Relaxed structures from a DFT study of H2S adsorbed on bare Ru(0001)

They can include metastable forms and reference structures, such as a clean host or a free molecule. Learned potentials proposed many of the starting structures, and made any amorphous part.

A slab (H2Ru64S), relaxed in r2SCAN+rVV10 with the first 32 atoms held:
67
Lattice="10.788 0 0 -5.394 9.3427 0 0 0 23" pbc="T T F"
Ru 0 1.557 5
Ru 2.697 1.557 5
Ru 5.394 1.557 5
Ru 8.091 1.557 5
Ru -1.349 3.893 5
Ru 1.349 3.893 5
Ru 4.045 3.893 5
Ru 6.743 3.893 5
Ru -2.697 6.229 5
Ru 0 6.229 5
Ru 2.697 6.229 5
Ru 5.394 6.229 5
Ru -4.045 8.564 5
Ru -1.349 8.564 5
Ru 1.349 8.564 5
Ru 4.045 8.564 5
Ru 1.349 0.779 7.126
Ru 4.045 0.779 7.126
Ru 6.743 0.779 7.126
Ru 9.44 0.779 7.126
Ru 0 3.114 7.126
Ru 2.697 3.114 7.126
Ru 5.394 3.114 7.126
Ru 8.091 3.114 7.126
Ru -1.349 5.45 7.126
Ru 1.349 5.45 7.126
Ru 4.045 5.45 7.126
Ru 6.743 5.45 7.126
Ru -2.697 7.786 7.126
Ru 0 7.786 7.126
Ru 2.697 7.786 7.126
Ru 5.394 7.786 7.126
Ru 0.011 1.551 9.218
Ru 2.704 1.552 9.249
Ru 5.4 1.555 9.241
Ru 6.745 3.892 9.242
Ru -2.692 6.224 9.241
Ru 0.008 6.222 9.246
Ru 2.707 6.223 9.237
Ru -4.037 8.561 9.249
Ru -1.342 8.561 9.242
Ru 1.358 8.56 9.246
Ru 8.104 1.547 9.252
Ru -1.333 3.887 9.251
Ru 1.35 3.892 9.257
Ru 4.062 3.893 9.251
Ru 5.402 6.215 9.25
Ru 4.048 8.563 9.257
Ru 1.41 0.743 11.347
Ru 4.045 0.77 11.288
Ru 6.733 0.784 11.308
Ru 2.746 3.128 11.291
Ru 5.406 3.1 11.288
Ru 8.052 3.137 11.29
Ru 6.761 5.447 11.288
Ru -1.358 5.455 11.308
Ru 1.365 5.463 11.312
Ru 4.04 5.454 11.289
Ru 5.407 7.736 11.291
Ru -2.69 7.79 11.288
Ru -0.007 7.79 11.29
Ru 2.694 7.765 11.312
Ru 9.41 0.753 11.38
Ru 0.007 3.152 11.38
H 0.006 4.682 12.406
H 2.691 9.332 12.406
S 0.06 1.522 13.02

A slab (H2Ru64S), relaxed in rev-vdW-DF2 with the first 32 atoms held:
67
Lattice="10.8452 0 0 -5.4226 9.3922 0 0 0 23.1219" pbc="T T F"
Ru 0 1.565 5.027
Ru 2.711 1.565 5.027
Ru 5.423 1.565 5.027
Ru 8.134 1.565 5.027
Ru -1.356 3.914 5.027
Ru 1.356 3.914 5.027
Ru 4.066 3.914 5.027
Ru 6.779 3.914 5.027
Ru -2.711 6.262 5.027
Ru 0 6.262 5.027
Ru 2.711 6.262 5.027
Ru 5.423 6.262 5.027
Ru -4.066 8.609 5.027
Ru -1.356 8.609 5.027
Ru 1.356 8.609 5.027
Ru 4.066 8.609 5.027
Ru 1.356 0.783 7.164
Ru 4.066 0.783 7.164
Ru 6.779 0.783 7.164
Ru 9.49 0.783 7.164
Ru 0 3.131 7.164
Ru 2.711 3.131 7.164
Ru 5.423 3.131 7.164
Ru 8.134 3.131 7.164
Ru -1.356 5.479 7.164
Ru 1.356 5.479 7.164
Ru 4.066 5.479 7.164
Ru 6.779 5.479 7.164
Ru -2.711 7.827 7.164
Ru 0 7.827 7.164
Ru 2.711 7.827 7.164
Ru 5.423 7.827 7.164
Ru 0.007 1.563 9.292
Ru 2.726 1.564 9.294
Ru 5.43 1.559 9.303
Ru 8.132 1.562 9.292
Ru -1.348 3.904 9.293
Ru 1.364 3.904 9.292
Ru 4.072 3.91 9.295
Ru 6.788 3.911 9.296
Ru -2.704 6.261 9.294
Ru 0.007 6.261 9.293
Ru 2.719 6.262 9.294
Ru 5.43 6.256 9.293
Ru -4.057 8.604 9.289
Ru -1.349 8.606 9.291
Ru 1.365 8.606 9.292
Ru 4.072 8.606 9.289
Ru 5.425 7.765 11.341
Ru 1.377 0.791 11.414
Ru 4.085 0.776 11.356
Ru 6.767 0.775 11.356
Ru 9.476 0.794 11.416
Ru 2.726 3.143 11.355
Ru 5.427 3.129 11.357
Ru 8.129 3.14 11.353
Ru 0.007 3.193 11.353
Ru -1.354 5.476 11.354
Ru 1.359 5.477 11.353
Ru 4.068 5.481 11.355
Ru 6.786 5.484 11.357
Ru -2.7 7.814 11.355
Ru 0.003 7.829 11.36
Ru 2.707 7.813 11.358
S 0.003 0.761 13.304
H 0.001 1.771 14.237
H 5.423 9.156 14.252

A slab (H2Ru64S), relaxed in vdW-DF2 with the first 32 atoms held:
67
Lattice="11.1785 0 0 -5.5893 9.6809 0 0 0 23.8326" pbc="T T F"
Ru 0 1.613 5.181
Ru 2.795 1.613 5.181
Ru 5.589 1.613 5.181
Ru 8.384 1.613 5.181
Ru -1.398 4.034 5.181
Ru 1.398 4.034 5.181
Ru 4.191 4.034 5.181
Ru 6.987 4.034 5.181
Ru -2.795 6.455 5.181
Ru 0 6.455 5.181
Ru 2.795 6.455 5.181
Ru 5.589 6.455 5.181
Ru -4.191 8.874 5.181
Ru -1.398 8.874 5.181
Ru 1.398 8.874 5.181
Ru 4.191 8.874 5.181
Ru 1.398 0.807 7.384
Ru 4.191 0.807 7.384
Ru 6.987 0.807 7.384
Ru 9.782 0.807 7.384
Ru 0 3.227 7.384
Ru 2.795 3.227 7.384
Ru 5.589 3.227 7.384
Ru 8.384 3.227 7.384
Ru -1.398 5.647 7.384
Ru 1.398 5.647 7.384
Ru 4.191 5.647 7.384
Ru 6.987 5.647 7.384
Ru -2.795 8.068 7.384
Ru 0 8.068 7.384
Ru 2.795 8.068 7.384
Ru 5.589 8.068 7.384
Ru 0.007 1.613 9.581
Ru 2.805 1.608 9.589
Ru 5.596 1.607 9.588
Ru 8.385 1.607 9.586
Ru -1.392 4.027 9.575
Ru 1.407 4.027 9.575
Ru 4.196 4.029 9.579
Ru 6.996 4.029 9.58
Ru 5.596 6.447 9.575
Ru -2.788 6.455 9.578
Ru 0.007 6.455 9.578
Ru 2.802 6.456 9.578
Ru -4.184 8.871 9.576
Ru -1.391 8.871 9.577
Ru 1.406 8.871 9.577
Ru 4.197 8.873 9.577
Ru 4.212 0.798 11.704
Ru 6.973 0.797 11.704
Ru 2.808 3.24 11.701
Ru 5.594 3.226 11.703
Ru 8.379 3.237 11.698
Ru 0.007 3.305 11.69
Ru -1.397 5.646 11.7
Ru 1.402 5.647 11.698
Ru 4.192 5.649 11.7
Ru 6.995 5.652 11.702
Ru 5.591 7.99 11.68
Ru -2.785 8.056 11.701
Ru 0.002 8.07 11.706
Ru 2.792 8.055 11.703
Ru 1.421 0.82 11.766
Ru 9.765 0.824 11.767
S 0 0.78 13.802
H -0.006 1.784 14.728
H 5.582 9.469 14.743

A slab (H2Ru64S), relaxed in RPBE with the first 32 atoms held:
67
Lattice="10.939 0 0 -5.4695 9.4735 0 0 0 23.322" pbc="T T F"
Ru 0 1.579 5.07
Ru 2.735 1.579 5.07
Ru 5.47 1.579 5.07
Ru 8.204 1.579 5.07
Ru -1.368 3.947 5.07
Ru 1.368 3.947 5.07
Ru 4.102 3.947 5.07
Ru 6.837 3.947 5.07
Ru -2.735 6.316 5.07
Ru 0 6.316 5.07
Ru 2.735 6.316 5.07
Ru 5.469 6.316 5.07
Ru -4.102 8.684 5.07
Ru -1.368 8.684 5.07
Ru 1.368 8.684 5.07
Ru 4.102 8.684 5.07
Ru 1.368 0.79 7.226
Ru 4.102 0.79 7.226
Ru 6.837 0.79 7.226
Ru 9.572 0.79 7.226
Ru 0 3.158 7.226
Ru 2.735 3.158 7.226
Ru 5.469 3.158 7.226
Ru 8.204 3.158 7.226
Ru -1.368 5.526 7.226
Ru 1.368 5.526 7.226
Ru 4.102 5.526 7.226
Ru 6.837 5.526 7.226
Ru -2.735 7.895 7.226
Ru 0 7.895 7.226
Ru 2.735 7.895 7.226
Ru 5.47 7.895 7.226
Ru 0.008 1.576 9.374
Ru 2.748 1.576 9.378
Ru 5.478 1.572 9.384
Ru 8.205 1.574 9.376
Ru -1.36 3.939 9.374
Ru 1.377 3.938 9.373
Ru 4.108 3.943 9.377
Ru 6.847 3.944 9.378
Ru -2.728 6.315 9.375
Ru 0.008 6.315 9.374
Ru 2.743 6.316 9.375
Ru 5.477 6.309 9.374
Ru -4.093 8.68 9.37
Ru -1.36 8.68 9.372
Ru 1.377 8.681 9.373
Ru 4.108 8.681 9.37
Ru 4.123 0.782 11.45
Ru 0.007 3.224 11.445
Ru 2.75 3.171 11.449
Ru 8.199 3.168 11.447
Ru -1.366 5.524 11.448
Ru 1.371 5.525 11.446
Ru 4.103 5.528 11.449
Ru 5.472 7.83 11.434
Ru -2.723 7.881 11.448
Ru 1.383 0.8 11.519
Ru 6.823 0.781 11.451
Ru 9.563 0.803 11.52
Ru 5.474 3.156 11.451
Ru 6.845 5.531 11.45
Ru 0.002 7.897 11.453
Ru 2.731 7.88 11.451
S 0.003 0.77 13.428
H 0 1.766 14.371
H 5.472 9.254 14.381

A slab (H2Ru64S), relaxed in rev-vdW-DF2 with the first 32 atoms held:
67
Lattice="10.8452 0 0 -5.4226 9.3922 0 0 0 23.1219" pbc="T T F"
Ru 0 1.565 5.027
Ru 2.711 1.565 5.027
Ru 5.423 1.565 5.027
Ru 8.134 1.565 5.027
Ru -1.356 3.914 5.027
Ru 1.356 3.914 5.027
Ru 4.066 3.914 5.027
Ru 6.779 3.914 5.027
Ru -2.711 6.262 5.027
Ru 0 6.262 5.027
Ru 2.711 6.262 5.027
Ru 5.423 6.262 5.027
Ru -4.066 8.609 5.027
Ru -1.356 8.609 5.027
Ru 1.356 8.609 5.027
Ru 4.066 8.609 5.027
Ru 1.356 0.783 7.164
Ru 4.066 0.783 7.164
Ru 6.779 0.783 7.164
Ru 9.49 0.783 7.164
Ru 0 3.131 7.164
Ru 2.711 3.131 7.164
Ru 5.423 3.131 7.164
Ru 8.134 3.131 7.164
Ru -1.356 5.479 7.164
Ru 1.356 5.479 7.164
Ru 4.066 5.479 7.164
Ru 6.779 5.479 7.164
Ru -2.711 7.827 7.164
Ru 0 7.827 7.164
Ru 2.711 7.827 7.164
Ru 5.423 7.827 7.164
Ru 0.01 1.56 9.268
Ru 2.717 1.561 9.298
Ru 5.428 1.564 9.289
Ru 8.145 1.558 9.299
Ru -1.343 3.908 9.299
Ru 1.357 3.912 9.305
Ru 4.081 3.913 9.297
Ru 6.781 3.912 9.289
Ru 5.43 6.25 9.297
Ru -2.707 6.258 9.289
Ru 0.007 6.256 9.293
Ru 2.721 6.256 9.285
Ru -4.06 8.607 9.297
Ru -1.35 8.607 9.289
Ru 1.364 8.606 9.294
Ru 4.069 8.609 9.305
Ru 4.067 0.775 11.35
Ru 5.434 3.116 11.35
Ru 4.062 5.482 11.349
Ru 6.796 5.477 11.35
Ru -2.704 7.831 11.35
Ru 1.418 0.747 11.408
Ru 6.77 0.788 11.368
Ru 9.462 0.76 11.438
Ru 2.761 3.145 11.353
Ru 0.006 3.166 11.438
Ru 8.094 3.154 11.352
Ru -1.364 5.484 11.368
Ru 1.373 5.494 11.371
Ru -0.007 7.831 11.352
Ru 2.707 7.804 11.372
Ru 5.436 7.777 11.353
H 0.008 4.713 12.471
H 2.701 9.377 12.471
S 0.06 1.531 13.088

A slab (H2Ru64S), relaxed in vdW-DF2 with the first 32 atoms held:
67
Lattice="11.1785 0 0 -5.5893 9.6809 0 0 0 23.8326" pbc="T T F"
Ru 0 1.613 5.181
Ru 2.795 1.613 5.181
Ru 5.589 1.613 5.181
Ru 8.384 1.613 5.181
Ru -1.398 4.034 5.181
Ru 1.398 4.034 5.181
Ru 4.191 4.034 5.181
Ru 6.987 4.034 5.181
Ru -2.795 6.455 5.181
Ru 0 6.455 5.181
Ru 2.795 6.455 5.181
Ru 5.589 6.455 5.181
Ru -4.191 8.874 5.181
Ru -1.398 8.874 5.181
Ru 1.398 8.874 5.181
Ru 4.191 8.874 5.181
Ru 1.398 0.807 7.384
Ru 4.191 0.807 7.384
Ru 6.987 0.807 7.384
Ru 9.782 0.807 7.384
Ru 0 3.227 7.384
Ru 2.795 3.227 7.384
Ru 5.589 3.227 7.384
Ru 8.384 3.227 7.384
Ru -1.398 5.647 7.384
Ru 1.398 5.647 7.384
Ru 4.191 5.647 7.384
Ru 6.987 5.647 7.384
Ru -2.795 8.068 7.384
Ru 0 8.068 7.384
Ru 2.795 8.068 7.384
Ru 5.589 8.068 7.384
Ru 0.01 1.608 9.55
Ru 2.798 1.608 9.586
Ru 5.595 1.612 9.573
Ru 8.397 1.603 9.587
Ru -1.382 4.028 9.587
Ru 1.395 4.033 9.594
Ru 4.206 4.034 9.581
Ru 6.987 4.034 9.572
Ru 0.007 6.45 9.579
Ru 2.804 6.449 9.568
Ru 5.596 6.441 9.581
Ru -2.791 6.45 9.573
Ru -4.185 8.874 9.585
Ru -1.393 8.872 9.574
Ru 1.404 8.871 9.58
Ru 4.192 8.877 9.594
Ru 4.188 0.797 11.696
Ru 6.978 0.818 11.718
Ru 2.855 3.247 11.696
Ru 5.602 3.206 11.693
Ru 8.334 3.256 11.695
Ru -1.411 5.649 11.718
Ru 7.011 5.647 11.693
Ru 1.421 5.665 11.722
Ru 4.181 5.654 11.693
Ru 2.792 8.039 11.722
Ru 5.602 8.006 11.696
Ru -2.788 8.076 11.696
Ru -0.012 8.075 11.698
Ru 1.477 0.761 11.772
Ru 9.745 0.781 11.798
Ru 0.004 3.272 11.798
H 0.013 4.866 12.805
H 2.779 9.657 12.805
S 0.067 1.575 13.471

A slab (H2Ru64S), relaxed in RPBE with the first 32 atoms held:
67
Lattice="10.939 0 0 -5.4695 9.4735 0 0 0 23.322" pbc="T T F"
Ru 0 1.579 5.07
Ru 2.735 1.579 5.07
Ru 5.47 1.579 5.07
Ru 8.204 1.579 5.07
Ru -1.368 3.947 5.07
Ru 1.368 3.947 5.07
Ru 4.102 3.947 5.07
Ru 6.837 3.947 5.07
Ru -2.735 6.316 5.07
Ru 0 6.316 5.07
Ru 2.735 6.316 5.07
Ru 5.469 6.316 5.07
Ru -4.102 8.684 5.07
Ru -1.368 8.684 5.07
Ru 1.368 8.684 5.07
Ru 4.102 8.684 5.07
Ru 1.368 0.79 7.226
Ru 4.102 0.79 7.226
Ru 6.837 0.79 7.226
Ru 9.572 0.79 7.226
Ru 0 3.158 7.226
Ru 2.735 3.158 7.226
Ru 5.469 3.158 7.226
Ru 8.204 3.158 7.226
Ru -1.368 5.526 7.226
Ru 1.368 5.526 7.226
Ru 4.102 5.526 7.226
Ru 6.837 5.526 7.226
Ru -2.735 7.895 7.226
Ru 0 7.895 7.226
Ru 2.735 7.895 7.226
Ru 5.47 7.895 7.226
Ru 0.011 1.573 9.345
Ru 2.741 1.574 9.379
Ru 5.475 1.577 9.369
Ru 8.216 1.57 9.381
Ru -1.353 3.942 9.381
Ru 1.368 3.946 9.387
Ru 4.117 3.947 9.379
Ru 6.838 3.946 9.37
Ru -2.731 6.312 9.369
Ru 0.007 6.31 9.374
Ru 2.744 6.31 9.365
Ru 5.477 6.303 9.379
Ru -4.095 8.682 9.379
Ru -1.362 8.681 9.37
Ru 1.376 8.681 9.374
Ru 4.104 8.684 9.387
Ru 4.101 0.781 11.444
Ru 5.481 3.143 11.444
Ru 2.787 3.173 11.447
Ru 8.162 3.183 11.446
Ru 4.097 5.529 11.444
Ru 6.855 5.524 11.444
Ru 5.483 7.843 11.447
Ru -2.728 7.9 11.444
Ru -0.008 7.899 11.446
Ru 1.428 0.754 11.507
Ru 6.829 0.794 11.463
Ru 9.543 0.766 11.542
Ru 0.006 3.194 11.542
Ru -1.375 5.532 11.463
Ru 1.383 5.541 11.467
Ru 2.73 7.874 11.467
H 0.008 4.748 12.554
H 2.729 9.461 12.554
S 0.061 1.544 13.192
